Relaxed structures from a DFT study of an O vacancy holding one H in amorphous In2O3

They can include metastable forms and reference structures, such as a clean host or a free molecule. Learned potentials proposed many of the starting structures, and made any amorphous part.

A periodic cell (HIn72O107, charge +1), relaxed in r2SCAN:
180
Lattice="13.4645 0 0 0 13.4645 0 0 0 13.4645" pbc="T T T"
O 0.543 4.297 0.068
In 7.051 0.063 0.306
O 8.391 1.704 0.284
O 2.766 1.966 0.264
In 7.83 5.148 0.31
In 13.425 6.584 0.31
In 0.865 0.628 0.396
In 10.383 1.044 0.359
O 4.34 7.668 0.412
In 4.724 3.009 0.569
O 11.487 5.902 0.602
In 10.454 7.762 0.587
In 3.866 13.445 0.611
In 8.814 10.693 0.74
O 5.52 11.991 0.681
In 3.21 6.005 0.926
O 12.55 8.497 0.874
In 6.394 7.827 0.951
O 2.045 12.464 1.018
O 12.298 0.415 1.059
O 11.33 2.921 1.074
O 8.616 7.011 1.198
O 9.883 12.549 1.208
O 6.383 5.88 1.829
O 10.206 9.543 1.776
O 13.096 10.995 1.799
O 2.152 9.226 1.885
O 3.458 4.171 2.007
O 1.241 5.965 2.036
In 1.282 3.83 2.085
O 8.837 4.381 2.145
In 10.972 4.694 2.19
O 0.873 1.791 2.277
O 5.997 3.031 2.293
O 7.179 0.456 2.382
In 11.674 12.352 2.402
O 3.993 0.822 2.544
In 8.117 2.479 2.451
O 5.79 9.098 2.508
In 1.708 11.199 2.641
In 5.866 11.172 2.622
O 7.963 11.11 2.697
O 9.96 1.379 2.841
In 12.187 1.838 2.855
In 12.477 9.241 2.898
O 3.757 6.677 3.14
In 3.874 8.82 3.116
O 12.719 3.9 3.24
In 5.171 4.964 3.228
In 8.359 6.289 3.209
O 3.805 10.982 3.241
In 8.859 13.019 3.259
O 10.454 6.115 3.593
In 5.642 1.273 3.714
In 2.34 1.272 3.789
In 9.283 9.741 3.807
O 12.537 0.086 3.872
In 1.778 6.874 3.861
O 10.407 11.69 3.967
O 13.399 7.747 4.056
O 8.065 8.129 4.127
O 1.907 12.739 4.149
O 0.228 10.652 4.303
O 5.882 12.466 4.358
O 7.347 2.248 4.545
O 1.807 3.147 4.525
O 11.124 9.041 4.465
O 6.91 5.757 4.648
O 2.622 8.697 4.86
In 3.827 12.208 4.946
O 4.874 3.93 4.994
In 11.551 7.073 5.077
O 4.117 0.881 5.23
In 13.426 4.015 5.241
In 0.097 12.548 5.376
O 8.517 13.116 5.411
O 1.513 5.564 5.521
In 6.699 7.882 5.648
O 5.673 9.807 5.562
In 6.888 4.015 5.776
In 0.684 9.328 5.814
O 8.671 10.428 5.838
In 6.898 11.511 5.939
O 12.189 2.511 5.952
In 3.086 4.095 5.968
In 10.229 12.055 6.067
O 12.096 5.298 6.276
In 8.328 1.458 6.376
O 8.949 3.441 6.418
O 1.232 0.472 6.519
O 4.905 7.245 6.567
In 3.938 9.165 6.635
O 10.078 7.25 6.653
O 13.007 7.829 6.734
O 3.433 11.457 6.821
O 11.954 13.027 6.779
In 10.843 3.746 7.062
In 4.739 1.116 7.2
O 6.51 2.256 7.188
O 0.508 11.047 7.284
O 3.632 2.802 7.445
In 1.315 6.604 7.369
O 2.005 8.593 7.41
In 9.471 9.162 7.417
In 13.133 1.457 7.539
O 7.648 8.119 7.538
O 6.199 12.687 7.581
O 6.889 5.114 7.669
O 10.523 10.879 7.749
O 2.993 5.413 7.848
In 1.92 12.685 8.038
O 0.826 3.242 8.12
In 8.582 6.357 8.116
In 11.675 6.875 8.072
O 8.926 0.606 8.202
In 5 6.1 8.285
O 10.393 5.207 8.596
O 4.648 9.628 8.557
In 12.243 11.73 8.562
O 3.775 0.131 8.777
O 11.61 2.498 8.757
In 4.663 11.635 8.779
In 6.763 3.376 8.962
O 0.009 6.211 8.983
In 2.838 3.643 9.137
O 10.466 8.201 9.146
In 1.275 9.63 9.087
O 0.174 13.463 9.138
In 7.276 13.411 9.399
In 13.1 4.132 9.523
O 5.04 4.339 9.648
O 2.429 11.308 9.607
In 10.105 1.418 9.807
O 12.847 10.059 9.793
O 8.656 3.197 9.934
O 6.263 1.68 10.123
O 11.15 12.839 10.134
O 8.296 6.319 10.19
O 5 6.866 10.198
O 2.357 8.201 10.167
In 4.454 8.794 10.422
O 5.743 12.342 10.52
O 1.478 4.635 10.628
O 3.102 2.358 10.701
In 9.78 4.922 10.684
O 6.502 9.397 10.777
In 4.483 0.837 10.882
In 1.156 6.722 10.911
In 11.493 8.739 10.858
In 9.273 11.831 10.873
O 8.593 0.547 11.045
In 12.807 0.384 11.072
O 11.814 4.503 11.061
In 7.86 8.001 11.443
H 11.688 11.307 11.471
In 5.343 5.327 11.56
O 12.825 7.378 11.715
In 2.163 11.568 11.681
In 7.846 2.509 11.846
O 11.11 1.611 11.852
O 4 10.131 12.049
O 9.851 8.237 12.109
O 11.288 10.66 12.084
O 3.304 13.138 12.073
O 0.327 1.914 12.166
In 2.057 3.302 12.24
In 6.069 10.85 12.236
O 1.246 9.849 12.343
O 0.232 12.438 12.329
O 9.177 4.171 12.509
O 6.746 6.608 12.58
In 12.219 3.373 12.725
O 6.399 3.813 12.708
O 7.94 11.938 12.712
O 3.773 4.628 12.799
O 1.863 6.954 12.948
O 5.432 1.18 13.039
In 2.769 8.895 13.346
In 13.03 10.431 13.287
O 7.326 9.413 13.394

A periodic cell (HIn72O107, charge +1), relaxed in HSE06:
180
Lattice="13.4645 0 0 0 13.4645 0 0 0 13.4645" pbc="T T T"
O 0.534 4.285 0.048
In 7.028 0.076 0.319
O 8.384 1.699 0.284
O 2.766 1.975 0.252
In 7.821 5.16 0.312
In 13.411 6.609 0.312
In 0.857 0.634 0.389
In 10.37 1.045 0.367
O 4.333 7.642 0.387
In 4.722 3.018 0.567
In 10.434 7.79 0.588
In 3.862 13.461 0.609
O 11.487 5.955 0.652
O 5.502 12.008 0.705
In 8.776 10.716 0.751
In 3.195 6.005 0.919
In 6.371 7.83 0.949
O 12.546 8.524 0.88
O 2.044 12.509 1.05
O 12.293 0.423 1.058
O 11.328 2.932 1.054
O 8.613 7.005 1.2
O 9.884 12.556 1.213
O 10.159 9.556 1.748
O 6.378 5.894 1.837
O 13.097 11.005 1.819
O 2.174 9.266 1.881
In 1.267 3.836 2.043
O 3.446 4.181 1.997
O 1.23 5.955 2.031
O 8.826 4.378 2.13
In 10.957 4.695 2.178
O 0.874 1.811 2.259
O 5.986 3.039 2.291
O 7.186 0.47 2.389
In 11.666 12.356 2.396
O 4.002 0.841 2.541
In 8.108 2.487 2.455
O 5.738 9.109 2.486
In 1.722 11.225 2.649
In 5.846 11.17 2.627
O 7.946 11.125 2.706
O 9.952 1.386 2.826
In 12.184 1.835 2.824
In 12.521 9.241 2.903
O 3.735 6.685 3.129
In 3.848 8.825 3.141
O 12.703 3.879 3.229
In 5.163 4.972 3.217
In 8.363 6.298 3.208
O 3.792 10.983 3.287
In 8.861 13.026 3.257
O 10.434 6.065 3.619
In 2.348 1.288 3.75
In 5.649 1.265 3.71
In 9.281 9.743 3.79
O 12.53 0.095 3.852
In 1.771 6.848 3.867
O 13.401 7.723 4.027
O 10.402 11.693 3.956
O 8.056 8.141 4.115
O 1.911 12.773 4.149
O 0.264 10.655 4.327
O 11.122 9.016 4.4
O 5.876 12.449 4.364
O 7.33 2.257 4.545
O 1.802 3.122 4.546
O 6.94 5.76 4.653
O 2.623 8.662 4.884
O 4.876 4 5.006
In 3.822 12.23 4.962
In 11.554 7.066 5.051
O 4.14 0.888 5.231
In 13.415 4.005 5.215
In 0.094 12.572 5.359
O 8.536 13.13 5.408
O 1.512 5.541 5.521
O 5.69 9.791 5.596
In 6.721 7.883 5.66
In 6.899 4.025 5.774
In 0.715 9.338 5.84
O 8.679 10.433 5.829
In 6.902 11.502 5.934
O 12.223 2.518 5.994
In 3.084 4.079 5.961
In 10.232 12.049 6.051
O 12.09 5.286 6.248
In 8.31 1.455 6.381
O 8.963 3.414 6.407
O 1.211 0.444 6.549
O 4.944 7.256 6.608
O 10.112 7.265 6.641
O 13.04 7.813 6.704
In 3.957 9.153 6.657
O 3.435 11.451 6.815
O 11.961 12.995 6.76
In 10.847 3.738 7.059
In 4.732 1.129 7.204
O 6.498 2.266 7.18
O 0.52 11.021 7.31
O 3.618 2.802 7.443
In 1.328 6.598 7.359
O 2.023 8.579 7.431
In 9.501 9.159 7.408
O 7.697 8.114 7.524
In 13.136 1.449 7.571
O 6.209 12.671 7.574
O 6.911 5.109 7.677
O 10.534 10.874 7.723
O 2.995 5.401 7.842
In 11.695 6.868 8.041
In 1.911 12.662 8.043
In 8.598 6.358 8.119
O 8.893 0.621 8.212
O 0.823 3.198 8.203
In 5.002 6.078 8.293
O 10.397 5.21 8.579
O 4.628 9.645 8.579
In 12.243 11.713 8.557
O 3.771 0.121 8.756
O 11.584 2.485 8.757
In 4.673 11.644 8.764
In 6.76 3.366 8.96
O 0.014 6.197 8.96
In 2.824 3.636 9.133
O 10.521 8.2 9.125
In 1.282 9.63 9.094
O 0.163 13.444 9.144
In 7.26 13.421 9.403
In 13.099 4.143 9.541
O 5.058 4.343 9.649
O 2.418 11.311 9.616
In 10.095 1.399 9.804
O 12.854 10.046 9.784
O 8.634 3.202 9.943
O 6.222 1.665 10.083
O 11.151 12.835 10.127
O 8.341 6.345 10.185
O 4.966 6.855 10.197
O 2.347 8.217 10.198
In 4.464 8.788 10.426
O 5.742 12.333 10.504
O 1.482 4.65 10.636
O 3.11 2.37 10.698
In 9.777 4.912 10.671
O 6.506 9.373 10.799
In 4.469 0.834 10.873
In 1.168 6.726 10.921
In 11.505 8.725 10.855
In 9.252 11.821 10.852
O 8.573 0.573 11.039
In 12.799 0.359 11.073
O 11.797 4.468 11.062
In 7.87 7.994 11.454
H 11.701 11.275 11.466
In 5.338 5.328 11.562
O 12.835 7.367 11.709
In 2.172 11.572 11.676
O 11.112 1.582 11.864
In 7.864 2.527 11.861
O 9.857 8.234 12.102
O 4.017 10.118 12.051
O 11.339 10.624 12.089
O 3.324 13.125 12.075
O 0.33 1.897 12.153
In 2.061 3.301 12.231
In 6.073 10.846 12.232
O 0.251 12.447 12.334
O 1.273 9.883 12.393
O 9.156 4.197 12.497
O 6.747 6.606 12.575
In 12.232 3.332 12.709
O 6.399 3.817 12.703
O 7.905 11.957 12.737
O 3.775 4.63 12.799
O 1.846 6.967 12.967
O 5.422 1.189 13.051
In 13.046 10.439 13.307
In 2.786 8.897 13.354
O 7.306 9.42 13.413

A periodic cell (HIn72O107, charge +1), relaxed in r2SCAN:
180
Lattice="13.4645 0 0 0 13.4645 0 0 0 13.4645" pbc="T T T"
O 0.563 4.317 0.084
O 2.743 1.995 0.284
In 13.459 6.59 0.322
In 6.954 0.193 0.438
In 0.856 0.681 0.403
In 10.419 1.061 0.418
O 8.42 1.738 0.378
In 7.82 5.231 0.365
In 10.477 7.733 0.539
In 3.836 0.015 0.625
In 4.728 3.051 0.589
O 11.524 5.859 0.61
O 4.322 7.829 0.576
In 9.037 10.766 0.573
O 5.527 12.031 0.676
O 12.539 8.46 0.839
In 3.27 6.06 0.943
In 6.454 7.935 0.939
O 2.028 12.519 1.038
O 12.333 0.448 1.11
O 11.346 2.94 1.111
O 8.615 7.089 1.233
O 9.971 12.567 1.199
O 13.078 10.986 1.714
O 6.37 5.955 1.822
O 10.241 9.52 1.755
O 2.117 9.233 1.921
O 3.489 4.209 2.014
O 1.285 5.989 2.047
In 1.321 3.856 2.096
O 8.855 4.44 2.182
In 11 4.717 2.231
O 0.906 1.825 2.315
O 6.034 3.067 2.294
In 11.74 12.355 2.448
O 7.191 0.499 2.471
In 8.162 2.527 2.509
O 4.032 0.869 2.569
O 5.884 9.128 2.552
In 1.708 11.211 2.625
In 5.939 11.199 2.617
O 8.042 11.154 2.593
In 12.491 9.226 2.824
O 9.992 1.385 2.863
In 12.226 1.865 2.889
In 3.915 8.838 3.032
In 5.207 5.002 3.236
In 8.4 6.349 3.24
O 3.798 6.697 3.175
O 3.848 11.005 3.19
O 12.747 3.924 3.274
In 8.89 13.029 3.276
O 10.489 6.148 3.62
In 9.317 9.772 3.749
In 2.371 1.278 3.83
In 5.654 1.346 3.786
O 12.572 0.115 3.901
In 1.821 6.902 3.873
O 10.431 11.718 3.992
O 13.443 7.788 4.071
O 8.123 8.168 4.187
O 1.951 12.74 4.16
O 0.234 10.681 4.264
O 11.158 9.07 4.434
O 5.936 12.45 4.368
O 7.411 2.297 4.551
O 1.836 3.147 4.571
O 6.931 5.787 4.649
O 2.668 8.737 4.833
In 3.88 12.204 4.938
O 4.902 3.917 4.971
In 11.584 7.118 5.095
O 4.187 0.866 5.311
In 13.455 4.03 5.274
In 0.124 12.545 5.373
O 8.542 13.142 5.445
O 1.547 5.577 5.527
O 5.71 9.811 5.595
In 6.707 7.895 5.66
In 6.915 4.041 5.777
In 0.711 9.321 5.757
O 8.741 10.451 5.857
O 12.213 2.528 5.994
In 3.132 4.092 5.987
In 6.93 11.506 5.96
In 10.223 12.053 6.119
O 12.126 5.323 6.309
In 8.374 1.489 6.404
O 1.221 0.473 6.526
O 8.998 3.473 6.459
O 4.919 7.241 6.579
In 3.945 9.162 6.625
O 10.105 7.276 6.67
O 13.007 7.868 6.747
O 3.441 11.427 6.8
O 11.964 12.977 6.774
O 6.558 2.322 7.117
In 10.883 3.773 7.12
In 4.836 1.133 7.333
O 0.514 11.029 7.269
In 1.326 6.602 7.372
O 2.008 8.588 7.393
In 9.479 9.169 7.437
O 3.653 2.791 7.468
O 7.665 8.123 7.55
In 13.154 1.473 7.574
O 6.24 12.624 7.622
O 6.888 5.112 7.664
O 3.014 5.41 7.862
O 10.4 10.966 7.976
In 1.937 12.666 8.016
In 8.582 6.332 8.083
In 11.692 6.906 8.096
O 0.833 3.251 8.158
O 8.912 0.63 8.259
In 5.022 6.104 8.307
O 10.401 5.257 8.649
O 4.643 9.601 8.566
In 12.313 11.75 8.551
O 3.738 0.068 8.773
O 11.613 2.499 8.801
In 4.666 11.605 8.771
In 6.798 3.349 8.974
O 0.026 6.218 8.988
O 0.199 0.001 9.148
In 2.854 3.644 9.149
In 1.238 9.621 9.065
O 10.473 8.233 9.177
In 7.313 13.319 9.454
In 13.098 4.143 9.557
O 2.397 11.286 9.609
O 6.019 1.509 9.653
O 5.09 4.334 9.671
O 12.816 10.066 9.814
In 10.052 1.449 9.866
O 8.649 3.256 10.016
O 11.147 12.942 10.035
O 8.146 6.278 10.131
O 4.921 6.864 10.222
O 2.325 8.239 10.183
In 4.412 8.805 10.444
In 9.714 11.383 10.404
O 5.742 12.291 10.546
O 1.492 4.642 10.639
O 3.106 2.371 10.725
In 4.452 0.812 10.847
In 9.797 5.154 10.781
O 6.464 9.387 10.809
In 1.192 6.718 10.917
In 11.492 8.68 10.938
In 12.765 0.419 11.068
O 8.428 0.654 11.132
O 11.798 4.534 11.077
In 7.845 7.982 11.378
In 5.38 5.334 11.555
O 12.859 7.328 11.721
In 2.117 11.58 11.676
O 11.053 1.637 11.886
In 8.018 2.642 11.977
O 9.861 7.663 11.979
H 8.262 12.902 12.022
O 3.962 10.144 12.07
O 3.294 13.133 12.08
O 0.284 1.96 12.162
O 10.924 10.404 12.211
In 6.053 10.892 12.231
In 2.057 3.325 12.252
O 0.188 12.497 12.326
O 1.148 9.921 12.405
O 9.24 4.305 12.589
O 6.718 6.681 12.607
O 6.452 3.851 12.723
O 7.914 12.198 12.693
In 12.196 3.446 12.761
O 3.809 4.661 12.816
O 5.387 1.24 13.03
O 1.912 6.973 12.954
In 12.818 10.576 13.135
O 7.447 9.555 13.342
In 2.688 8.945 13.364

A periodic cell (HIn72O107, charge +1), relaxed in HSE06:
180
Lattice="13.4645 0 0 0 13.4645 0 0 0 13.4645" pbc="T T T"
O 0.538 4.304 0.05
O 2.728 2.003 0.273
In 13.418 6.622 0.315
In 0.835 0.675 0.398
In 10.391 1.067 0.426
O 8.401 1.742 0.385
In 7.831 5.248 0.353
O 4.334 7.743 0.426
In 6.917 0.222 0.472
In 3.825 0.046 0.625
In 4.72 3.072 0.589
In 10.446 7.804 0.554
O 11.496 5.946 0.661
In 8.897 10.808 0.69
O 5.5 12.07 0.721
O 12.531 8.505 0.848
In 3.236 6.057 0.926
In 6.41 7.926 0.927
O 12.305 0.447 1.099
O 11.338 2.952 1.084
O 2.03 12.565 1.075
O 8.602 7.098 1.235
O 9.929 12.582 1.222
O 10.182 9.571 1.739
O 13.081 11.008 1.736
O 6.367 5.959 1.821
O 2.168 9.273 1.905
In 1.29 3.857 2.034
O 3.463 4.219 1.999
O 1.252 5.973 2.037
O 8.845 4.441 2.156
In 10.985 4.723 2.211
O 0.887 1.843 2.29
O 6.012 3.078 2.299
In 11.71 12.353 2.435
O 7.193 0.524 2.493
In 8.145 2.547 2.518
O 5.792 9.137 2.509
O 4.029 0.895 2.572
In 1.721 11.238 2.634
In 5.892 11.195 2.632
O 7.996 11.178 2.67
In 12.544 9.236 2.835
O 9.978 1.405 2.86
In 12.208 1.856 2.865
O 3.766 6.713 3.129
In 3.876 8.856 3.112
In 5.195 5.017 3.221
In 8.399 6.359 3.233
O 12.724 3.9 3.256
O 3.819 11.011 3.262
In 8.883 13.054 3.303
O 10.464 6.096 3.65
In 2.357 1.292 3.779
In 5.649 1.351 3.787
In 9.319 9.775 3.766
O 12.568 0.108 3.872
In 1.807 6.86 3.869
O 13.453 7.772 4.048
O 10.419 11.724 3.989
O 8.099 8.183 4.162
O 1.948 12.777 4.164
O 0.278 10.672 4.277
O 11.163 9.04 4.372
O 5.918 12.434 4.384
O 7.388 2.312 4.555
O 1.829 3.113 4.596
O 6.957 5.792 4.653
O 2.664 8.68 4.876
O 4.899 3.993 4.982
In 3.865 12.242 4.967
In 11.592 7.103 5.068
In 13.448 4.014 5.239
O 4.211 0.883 5.319
In 0.121 12.558 5.361
O 1.552 5.548 5.523
O 8.557 13.158 5.457
O 5.718 9.786 5.62
In 6.734 7.894 5.676
In 6.92 4.052 5.776
In 0.737 9.323 5.781
O 8.735 10.451 5.857
O 12.251 2.523 6.016
In 3.127 4.062 5.983
In 6.925 11.491 5.956
In 10.226 12.05 6.11
O 12.126 5.301 6.27
In 8.355 1.488 6.418
O 9.011 3.444 6.444
O 1.21 0.446 6.551
O 4.96 7.249 6.62
O 10.14 7.289 6.656
O 13.044 7.835 6.71
In 3.968 9.148 6.658
O 3.458 11.42 6.805
O 11.971 12.96 6.757
O 6.548 2.328 7.119
In 10.894 3.751 7.092
O 0.536 11.022 7.246
In 4.832 1.138 7.336
In 1.343 6.591 7.357
O 2.028 8.57 7.419
In 9.516 9.167 7.44
O 3.664 2.797 7.476
O 7.717 8.116 7.54
In 13.158 1.455 7.595
O 6.255 12.604 7.623
O 6.915 5.104 7.674
O 3.018 5.396 7.857
O 10.448 10.943 7.908
In 1.935 12.642 8.015
In 8.612 6.33 8.07
In 11.717 6.894 8.066
O 0.838 3.201 8.22
O 8.883 0.636 8.275
In 5.028 6.076 8.311
In 12.325 11.718 8.528
O 10.417 5.236 8.603
O 4.628 9.615 8.597
O 3.741 0.058 8.759
O 11.593 2.484 8.79
In 4.683 11.611 8.764
In 6.782 3.337 8.971
O 0.036 6.195 8.961
In 2.838 3.636 9.144
In 1.288 9.604 9.084
O 0.198 13.434 9.147
O 10.532 8.216 9.157
In 7.308 13.324 9.465
In 13.103 4.143 9.556
O 2.399 11.289 9.615
O 6.005 1.501 9.653
O 5.106 4.338 9.683
O 12.861 10.035 9.754
In 10.056 1.411 9.864
O 8.625 3.225 10.012
O 11.162 12.94 10.02
O 8.248 6.291 10.12
O 4.969 6.86 10.212
O 2.351 8.222 10.22
In 4.451 8.789 10.459
In 9.763 11.388 10.532
O 5.755 12.281 10.536
O 1.494 4.649 10.641
O 3.109 2.374 10.716
In 9.79 5.02 10.703
In 4.437 0.811 10.83
O 6.492 9.373 10.845
In 1.193 6.715 10.928
In 11.521 8.696 10.918
In 12.775 0.376 11.062
O 8.418 0.663 11.138
O 11.79 4.479 11.065
In 7.871 7.964 11.353
In 5.373 5.344 11.57
O 12.856 7.319 11.705
In 2.146 11.58 11.671
O 11.054 1.596 11.892
In 7.999 2.637 11.988
O 9.844 7.878 12.025
O 0.288 1.93 12.143
O 3.985 10.139 12.063
O 11.082 10.453 12.122
H 8.218 12.916 12.05
O 3.333 13.116 12.082
In 2.055 3.317 12.237
In 6.041 10.9 12.236
O 0.234 12.506 12.335
O 1.195 9.943 12.435
O 9.217 4.306 12.554
O 6.751 6.677 12.589
In 12.21 3.377 12.73
O 6.45 3.863 12.725
O 7.864 12.233 12.727
O 3.801 4.656 12.806
O 1.867 6.981 12.974
O 5.373 1.266 13.05
In 12.869 10.575 13.16
In 2.72 8.934 13.361
O 7.34 9.625 13.435
